Relaxed crystal structures

TaTc2Al (Fm-3m), relaxed in r2SCAN:
{"group": "Fm-3m", "cell": {"a": 6.214}, "sites": [["Ta", "4a", 0, 0, 0], ["Tc", "8c", 0.25, 0.25, 0.25], ["Al", "4b", 0.5, 0.5, 0.5]]}

ScTc2Si (Fm-3m), relaxed in r2SCAN:
{"group": "Fm-3m", "cell": {"a": 6.159}, "sites": [["Sc", "4a", 0, 0, 0], ["Tc", "8c", 0.25, 0.25, 0.25], ["Si", "4b", 0.5, 0.5, 0.5]]}

ScTc2Si (Cmcm), relaxed in r2SCAN:
{"group": "Cmcm", "cell": {"a": 3.277, "b": 9.945, "c": 7.574}, "sites": [["Sc", "4c", 0, 0.4539, 0.25], ["Tc", "8f", 0, 0.1447, 0.0456], ["Si", "4c", 0, 0.7308, 0.25]]}

ZrTc2Si (Cmcm), relaxed in r2SCAN:
{"group": "Cmcm", "cell": {"a": 3.278, "b": 10.066, "c": 7.569}, "sites": [["Zr", "4c", 0, 0.4472, 0.25], ["Tc", "8f", 0, 0.1442, 0.044], ["Si", "4c", 0, 0.7265, 0.25]]}

TaTc2Si (Cmcm), relaxed in r2SCAN:
{"group": "Cmcm", "cell": {"a": 3.179, "b": 9.807, "c": 7.479}, "sites": [["Ta", "4c", 0, 0.4461, 0.25], ["Tc", "8f", 0, 0.1356, 0.0404], ["Si", "4c", 0, 0.7289, 0.25]]}

ZrTc2Si (Pnma), no spin, relaxed in r2SCAN:
{"group": "Pnma", "cell": {"a": 6.295, "b": 7.504, "c": 5.309}, "sites": [["Zr", "4c", 0.0085, 0.25, 0.8819], ["Tc", "8d", 0.182, 0.0419, 0.3538], ["Si", "4c", 0.895, 0.25, 0.3974]]}

ScTc2As (Cmcm), relaxed in r2SCAN:
{"group": "Cmcm", "cell": {"a": 3.294, "b": 10.002, "c": 7.702}, "sites": [["Sc", "4c", 0, 0.4544, 0.25], ["Tc", "8f", 0, 0.1413, 0.0446], ["As", "4c", 0, 0.735, 0.25]]}
